Relaxed structures from a DFT study of CH3CH2CH3 adsorbed on Si-terminated IrSi(011) (axes b < a < c)

They can include metastable forms and reference structures, such as a clean host or a free molecule. Learned potentials proposed many of the starting structures, and made any amorphous part.

A slab (C3H8Ir48Si48), relaxed in rev-vdW-DF2 with the first 48 atoms held:
107
Lattice="13.176 0 0 -5.5698 11.9409 0 0 0 25" pbc="T T F"
Si 6.923 2.416 6
Si -0.296 2.818 6
Si 2.237 5.401 6
Si 8.194 5.803 6
Si -2.449 8.386 6
Si 3.507 8.788 6
Si 6.04 11.371 6
Si -1.179 11.774 6
Ir 0.398 0.6 6.788
Ir 4.62 2.107 6.788
Ir 8.888 3.585 6.788
Ir -0.066 5.092 6.788
Ir 4.201 6.571 6.788
Ir 8.423 8.078 6.788
Ir -0.485 9.556 6.788
Ir 3.737 11.063 6.788
Ir 6.696 0.194 7.05
Ir 10.963 1.672 7.05
Ir 2.009 3.179 7.05
Ir 6.277 4.657 7.05
Ir -2.677 6.164 7.05
Ir 1.59 7.643 7.05
Ir 5.812 9.15 7.05
Ir -3.096 10.628 7.05
Si 2.703 0.961 7.837
Si 8.66 1.364 7.837
Si 11.193 3.947 7.837
Si 3.973 4.349 7.837
Si 6.506 6.932 7.837
Si -0.713 7.334 7.837
Si 1.82 9.917 7.837
Si 7.777 10.319 7.837
Si 12.434 0.724 8.916
Si 5.215 1.126 8.916
Si 7.747 3.709 8.916
Si 0.528 4.111 8.916
Si 3.061 6.694 8.916
Si 9.018 7.096 8.916
Si -1.625 9.68 8.916
Si 4.331 10.082 8.916
Ir 10.131 0.415 9.704
Ir 1.222 1.894 9.704
Ir 5.444 3.401 9.704
Ir 9.712 4.879 9.704
Ir 0.758 6.386 9.704
Ir 5.025 7.864 9.704
Ir -3.929 9.371 9.704
Ir 0.339 10.849 9.704
Ir 7.525 1.505 9.912
Ir -1.377 2.976 9.908
Ir 2.839 4.491 9.911
Ir 7.114 5.964 9.913
Ir -1.847 7.475 9.914
Ir 2.428 8.95 9.913
Ir 6.642 10.46 9.912
Ir -2.258 11.935 9.912
Si 3.516 2.276 10.749
Si 9.506 2.655 10.746
Si 0.134 8.625 10.75
Si -4.553 11.61 10.748
Si -1.168 5.255 10.757
Si 4.82 5.64 10.751
Si 7.318 8.245 10.752
Si 2.632 11.231 10.751
Si 0.125 2.175 11.882
Si 6.155 2.526 11.883
Si 8.614 5.158 11.882
Si 1.47 5.513 11.884
Si 3.931 8.141 11.884
Si -3.216 8.494 11.883
Si -0.756 11.127 11.883
Si 5.273 11.479 11.883
Ir 6.867 0.315 12.601
Ir 10.997 1.879 12.594
Ir 2.183 3.3 12.595
Ir 6.311 4.864 12.601
Ir -2.505 6.283 12.605
Ir 1.626 7.85 12.601
Ir 5.984 9.27 12.602
Ir -3.062 10.833 12.599
Ir 4.219 1.374 12.817
Ir 8.391 2.91 12.813
Ir -0.465 4.362 12.833
Ir 3.706 5.897 12.817
Ir 8.021 7.345 12.819
Ir -0.981 8.885 12.815
Ir 3.336 10.33 12.818
Ir 7.509 11.869 12.813
Si 9.12 0.674 13.421
Si 1.885 1.085 13.408
Si 4.432 3.659 13.421
Si 10.366 4.071 13.408
Si -0.256 6.652 13.419
Si 5.685 7.056 13.42
Si 8.236 9.63 13.42
Si 0.999 10.043 13.418
H -0.07 3.744 15.228
H -0.608 1.404 15.942
H 1.114 1.759 16.22
H 10.815 3.328 16.245
C -0.191 3.508 16.311
C 0.089 2.026 16.526
H -1.786 4.984 16.57
C -1.587 3.919 16.765
H 0.569 4.121 16.825
H -0.019 1.75 17.588
H -1.721 3.744 17.844

A slab (C3H8Ir48Si48), relaxed in rev-vdW-DF2 with the first 48 atoms held:
107
Lattice="13.176 0 0 -5.5698 11.9409 0 0 0 25" pbc="T T F"
Si 6.923 2.416 6
Si -0.296 2.818 6
Si 2.237 5.401 6
Si 8.194 5.803 6
Si -2.449 8.386 6
Si 3.507 8.788 6
Si 6.04 11.371 6
Si -1.179 11.774 6
Ir 0.398 0.6 6.788
Ir 4.62 2.107 6.788
Ir 8.888 3.585 6.788
Ir -0.066 5.092 6.788
Ir 4.201 6.571 6.788
Ir 8.423 8.078 6.788
Ir -0.485 9.556 6.788
Ir 3.737 11.063 6.788
Ir 6.696 0.194 7.05
Ir 10.963 1.672 7.05
Ir 2.009 3.179 7.05
Ir 6.277 4.657 7.05
Ir -2.677 6.164 7.05
Ir 1.59 7.643 7.05
Ir 5.812 9.15 7.05
Ir -3.096 10.628 7.05
Si 2.703 0.961 7.837
Si 8.66 1.364 7.837
Si 11.193 3.947 7.837
Si 3.973 4.349 7.837
Si 6.506 6.932 7.837
Si -0.713 7.334 7.837
Si 1.82 9.917 7.837
Si 7.777 10.319 7.837
Si 12.434 0.724 8.916
Si 5.215 1.126 8.916
Si 7.747 3.709 8.916
Si 0.528 4.111 8.916
Si 3.061 6.694 8.916
Si 9.018 7.096 8.916
Si -1.625 9.68 8.916
Si 4.331 10.082 8.916
Ir 10.131 0.415 9.704
Ir 1.222 1.894 9.704
Ir 5.444 3.401 9.704
Ir 9.712 4.879 9.704
Ir 0.758 6.386 9.704
Ir 5.025 7.864 9.704
Ir -3.929 9.371 9.704
Ir 0.339 10.849 9.704
Ir 7.526 1.506 9.911
Ir -1.376 2.979 9.912
Ir 2.84 4.489 9.914
Ir 7.115 5.964 9.913
Ir -1.848 7.475 9.912
Ir 2.428 8.95 9.912
Ir 6.641 10.461 9.912
Ir -2.26 11.932 9.908
Si 4.821 5.64 10.75
Si 0.133 8.625 10.748
Si 2.632 11.231 10.749
Si -4.553 11.611 10.746
Si 3.519 2.27 10.757
Si 9.506 2.655 10.751
Si -1.171 5.26 10.752
Si 7.318 8.246 10.751
Si 0.124 2.172 11.881
Si 6.156 2.526 11.884
Si 8.617 5.155 11.884
Si 1.47 5.508 11.883
Si 3.93 8.141 11.883
Si -3.217 8.494 11.883
Si -0.758 11.13 11.882
Si 5.272 11.481 11.883
Ir 6.869 0.314 12.597
Ir 10.997 1.878 12.601
Ir 2.181 3.298 12.604
Ir 6.312 4.864 12.601
Ir -2.506 6.284 12.602
Ir 1.624 7.848 12.598
Ir 5.984 9.27 12.601
Ir -3.063 10.834 12.593
Ir 4.221 1.376 12.833
Ir 8.392 2.912 12.817
Ir -0.469 4.359 12.819
Ir 3.705 5.899 12.815
Ir 8.022 7.344 12.817
Ir -0.981 8.883 12.812
Ir 3.336 10.329 12.816
Ir 7.507 11.865 12.813
Si 9.118 0.673 13.421
Si 1.876 1.086 13.408
Si 4.43 3.666 13.42
Si 10.371 4.07 13.42
Si -0.255 6.644 13.42
Si 5.685 7.057 13.418
Si 8.236 9.629 13.421
Si 1.001 10.04 13.409
H 4.582 0.731 15.231
H -1.733 10.375 15.895
H 2.254 0.504 16.228
H 0.009 10.572 16.199
C 4.432 0.487 16.309
C -0.992 10.923 16.5
H 2.973 2.095 16.585
C 3.075 1.014 16.763
H 5.239 1.02 16.838
H -1.138 10.64 17.555
H 2.918 0.832 17.837

A slab (C3H8Ir48Si48), relaxed in rev-vdW-DF2 with the first 48 atoms held:
107
Lattice="13.176 0 0 -5.5698 11.9409 0 0 0 25" pbc="T T F"
Si 6.923 2.416 6
Si -0.296 2.818 6
Si 2.237 5.401 6
Si 8.194 5.803 6
Si -2.449 8.386 6
Si 3.507 8.788 6
Si 6.04 11.371 6
Si -1.179 11.774 6
Ir 0.398 0.6 6.788
Ir 4.62 2.107 6.788
Ir 8.888 3.585 6.788
Ir -0.066 5.092 6.788
Ir 4.201 6.571 6.788
Ir 8.423 8.078 6.788
Ir -0.485 9.556 6.788
Ir 3.737 11.063 6.788
Ir 6.696 0.194 7.05
Ir 10.963 1.672 7.05
Ir 2.009 3.179 7.05
Ir 6.277 4.657 7.05
Ir -2.677 6.164 7.05
Ir 1.59 7.643 7.05
Ir 5.812 9.15 7.05
Ir -3.096 10.628 7.05
Si 2.703 0.961 7.837
Si 8.66 1.364 7.837
Si 11.193 3.947 7.837
Si 3.973 4.349 7.837
Si 6.506 6.932 7.837
Si -0.713 7.334 7.837
Si 1.82 9.917 7.837
Si 7.777 10.319 7.837
Si 12.434 0.724 8.916
Si 5.215 1.126 8.916
Si 7.747 3.709 8.916
Si 0.528 4.111 8.916
Si 3.061 6.694 8.916
Si 9.018 7.096 8.916
Si -1.625 9.68 8.916
Si 4.331 10.082 8.916
Ir 10.131 0.415 9.704
Ir 1.222 1.894 9.704
Ir 5.444 3.401 9.704
Ir 9.712 4.879 9.704
Ir 0.758 6.386 9.704
Ir 5.025 7.864 9.704
Ir -3.929 9.371 9.704
Ir 0.339 10.849 9.704
Ir 7.526 1.505 9.912
Ir -1.375 2.979 9.913
Ir 2.837 4.488 9.908
Ir 7.113 5.964 9.915
Ir -1.847 7.476 9.912
Ir 2.429 8.95 9.909
Ir 6.642 10.461 9.913
Ir -2.259 11.933 9.912
Si 3.517 2.274 10.746
Si 7.318 8.245 10.75
Si 0.134 8.626 10.747
Si 9.506 2.655 10.751
Si -1.17 5.26 10.75
Si 4.816 5.64 10.756
Si 2.632 11.229 10.751
Si -4.552 11.61 10.75
Si 0.126 2.166 11.883
Si 6.16 2.523 11.881
Si 8.615 5.152 11.884
Si 1.473 5.508 11.88
Si 3.931 8.137 11.883
Si -3.216 8.494 11.883
Si -0.756 11.122 11.883
Si 5.274 11.479 11.884
Ir 6.867 0.31 12.6
Ir 10.998 1.876 12.6
Ir 2.182 3.294 12.591
Ir 6.311 4.861 12.609
Ir -2.505 6.28 12.598
Ir 1.623 7.85 12.588
Ir 5.984 9.267 12.602
Ir -3.061 10.831 12.6
Ir 4.218 1.368 12.812
Ir 8.393 2.909 12.818
Ir -0.465 4.356 12.816
Ir 3.707 5.896 12.828
Ir 8.024 7.342 12.815
Ir -0.981 8.88 12.815
Ir 3.335 10.326 12.818
Ir 7.509 11.865 12.817
Si 9.118 0.67 13.42
Si 1.883 1.084 13.42
Si 4.436 3.647 13.412
Si 10.374 4.069 13.419
Si -0.254 6.642 13.416
Si 5.693 7.055 13.419
Si 8.236 9.626 13.418
Si 0.999 10.038 13.42
H 2.846 5.943 15.053
C 2.754 5.992 16.166
H 3.401 8.076 16.192
H 2.444 3.84 16.34
H 1.691 6.231 16.346
H 4.14 4.354 16.529
H 4.706 6.9 16.483
C 3.642 7.118 16.679
C 3.094 4.628 16.75
H 2.981 4.624 17.846
H 3.531 7.25 17.766

A slab (C3H8Ir48Si48), relaxed in rev-vdW-DF2 with the first 48 atoms held:
107
Lattice="13.176 0 0 -5.5698 11.9409 0 0 0 25" pbc="T T F"
Si 6.923 2.416 6
Si -0.296 2.818 6
Si 2.237 5.401 6
Si 8.194 5.803 6
Si -2.449 8.386 6
Si 3.507 8.788 6
Si 6.04 11.371 6
Si -1.179 11.774 6
Ir 0.398 0.6 6.788
Ir 4.62 2.107 6.788
Ir 8.888 3.585 6.788
Ir -0.066 5.092 6.788
Ir 4.201 6.571 6.788
Ir 8.423 8.078 6.788
Ir -0.485 9.556 6.788
Ir 3.737 11.063 6.788
Ir 6.696 0.194 7.05
Ir 10.963 1.672 7.05
Ir 2.009 3.179 7.05
Ir 6.277 4.657 7.05
Ir -2.677 6.164 7.05
Ir 1.59 7.643 7.05
Ir 5.812 9.15 7.05
Ir -3.096 10.628 7.05
Si 2.703 0.961 7.837
Si 8.66 1.364 7.837
Si 11.193 3.947 7.837
Si 3.973 4.349 7.837
Si 6.506 6.932 7.837
Si -0.713 7.334 7.837
Si 1.82 9.917 7.837
Si 7.777 10.319 7.837
Si 12.434 0.724 8.916
Si 5.215 1.126 8.916
Si 7.747 3.709 8.916
Si 0.528 4.111 8.916
Si 3.061 6.694 8.916
Si 9.018 7.096 8.916
Si -1.625 9.68 8.916
Si 4.331 10.082 8.916
Ir 10.131 0.415 9.704
Ir 1.222 1.894 9.704
Ir 5.444 3.401 9.704
Ir 9.712 4.879 9.704
Ir 0.758 6.386 9.704
Ir 5.025 7.864 9.704
Ir -3.929 9.371 9.704
Ir 0.339 10.849 9.704
Ir 7.526 1.506 9.913
Ir -1.375 2.978 9.912
Ir 2.84 4.49 9.912
Ir 7.114 5.963 9.912
Ir -1.849 7.473 9.908
Ir 2.426 8.949 9.915
Ir 6.642 10.461 9.912
Ir -2.258 11.935 9.91
Si -1.17 5.259 10.747
Si 7.319 8.244 10.748
Si 2.632 11.231 10.749
Si -4.552 11.611 10.747
Si 3.516 2.274 10.751
Si 9.507 2.655 10.751
Si 4.82 5.64 10.751
Si 0.128 8.626 10.758
Si 0.129 2.168 11.883
Si 6.158 2.525 11.884
Si 8.617 5.153 11.883
Si 1.473 5.509 11.881
Si 3.929 8.137 11.884
Si -3.21 8.494 11.881
Si -0.754 11.123 11.883
Si 5.275 11.48 11.883
Ir 6.868 0.313 12.602
Ir 10.999 1.877 12.601
Ir 2.182 3.297 12.601
Ir 6.313 4.863 12.601
Ir -2.503 6.282 12.595
Ir 1.625 7.847 12.608
Ir 5.984 9.266 12.598
Ir -3.062 10.836 12.59
Ir 4.22 1.371 12.817
Ir 8.394 2.911 12.817
Ir -0.468 4.354 12.813
Ir 3.707 5.895 12.818
Ir 8.025 7.343 12.813
Ir -0.978 8.884 12.834
Ir 3.338 10.328 12.814
Ir 7.509 11.866 12.815
Si 9.12 0.672 13.418
Si 1.883 1.084 13.42
Si 4.433 3.656 13.42
Si 10.373 4.07 13.421
Si -0.249 6.634 13.415
Si 5.688 7.055 13.42
Si 8.235 9.629 13.408
Si 1.01 10.042 13.42
H -1.751 8.968 15.112
H -3.524 7.592 16.174
C -1.88 9.032 16.219
H -4.038 9.297 16.156
H -2.246 11.174 16.191
H -0.533 10.746 16.381
H -1.147 8.321 16.64
C -3.295 8.593 16.572
C -1.557 10.454 16.662
H -3.445 8.573 17.663
H -1.65 10.562 17.754

A slab (C3H8Ir48Si48), relaxed in rev-vdW-DF2 with the first 48 atoms held:
107
Lattice="13.176 0 0 -5.5698 11.9409 0 0 0 25" pbc="T T F"
Si 6.923 2.416 6
Si -0.296 2.818 6
Si 2.237 5.401 6
Si 8.194 5.803 6
Si -2.449 8.386 6
Si 3.507 8.788 6
Si 6.04 11.371 6
Si -1.179 11.774 6
Ir 0.398 0.6 6.788
Ir 4.62 2.107 6.788
Ir 8.888 3.585 6.788
Ir -0.066 5.092 6.788
Ir 4.201 6.571 6.788
Ir 8.423 8.078 6.788
Ir -0.485 9.556 6.788
Ir 3.737 11.063 6.788
Ir 6.696 0.194 7.05
Ir 10.963 1.672 7.05
Ir 2.009 3.179 7.05
Ir 6.277 4.657 7.05
Ir -2.677 6.164 7.05
Ir 1.59 7.643 7.05
Ir 5.812 9.15 7.05
Ir -3.096 10.628 7.05
Si 2.703 0.961 7.837
Si 8.66 1.364 7.837
Si 11.193 3.947 7.837
Si 3.973 4.349 7.837
Si 6.506 6.932 7.837
Si -0.713 7.334 7.837
Si 1.82 9.917 7.837
Si 7.777 10.319 7.837
Si 12.434 0.724 8.916
Si 5.215 1.126 8.916
Si 7.747 3.709 8.916
Si 0.528 4.111 8.916
Si 3.061 6.694 8.916
Si 9.018 7.096 8.916
Si -1.625 9.68 8.916
Si 4.331 10.082 8.916
Ir 10.131 0.415 9.704
Ir 1.222 1.894 9.704
Ir 5.444 3.401 9.704
Ir 9.712 4.879 9.704
Ir 0.758 6.386 9.704
Ir 5.025 7.864 9.704
Ir -3.929 9.371 9.704
Ir 0.339 10.849 9.704
Ir 7.526 1.505 9.912
Ir -1.375 2.979 9.913
Ir 2.837 4.488 9.908
Ir 7.113 5.964 9.914
Ir -1.847 7.476 9.912
Ir 2.429 8.95 9.91
Ir 6.642 10.461 9.913
Ir -2.259 11.933 9.912
Si 3.517 2.274 10.746
Si 7.318 8.245 10.75
Si 0.134 8.626 10.748
Si 9.507 2.655 10.751
Si -1.17 5.26 10.75
Si 4.816 5.64 10.755
Si 2.632 11.229 10.751
Si -4.552 11.61 10.75
Si 0.126 2.167 11.883
Si 6.16 2.522 11.882
Si 8.615 5.152 11.884
Si 1.473 5.508 11.88
Si 3.931 8.138 11.883
Si -3.215 8.494 11.883
Si -0.756 11.122 11.883
Si 5.273 11.479 11.884
Ir 6.867 0.311 12.6
Ir 10.998 1.876 12.601
Ir 2.181 3.295 12.591
Ir 6.311 4.861 12.607
Ir -2.504 6.281 12.598
Ir 1.623 7.849 12.591
Ir 5.984 9.268 12.601
Ir -3.061 10.832 12.601
Ir 4.218 1.369 12.812
Ir 8.394 2.909 12.819
Ir -0.465 4.357 12.816
Ir 3.707 5.896 12.826
Ir 8.024 7.343 12.815
Ir -0.981 8.88 12.816
Ir 3.336 10.326 12.819
Ir 7.509 11.866 12.816
Si 9.119 0.67 13.421
Si 1.883 1.084 13.42
Si 4.436 3.648 13.411
Si 10.374 4.069 13.42
Si -0.253 6.641 13.417
Si 5.694 7.055 13.417
Si 8.236 9.627 13.419
Si 0.999 10.039 13.421
H 2.888 5.968 15.081
C 2.85 5.995 16.197
H 3.672 8.017 16.242
H 2.377 3.869 16.331
H 1.82 6.316 16.433
H 4.113 4.242 16.464
H 4.883 6.727 16.452
C 3.101 4.592 16.735
C 3.85 7.03 16.696
H 3.033 4.567 17.834
H 3.796 7.143 17.79
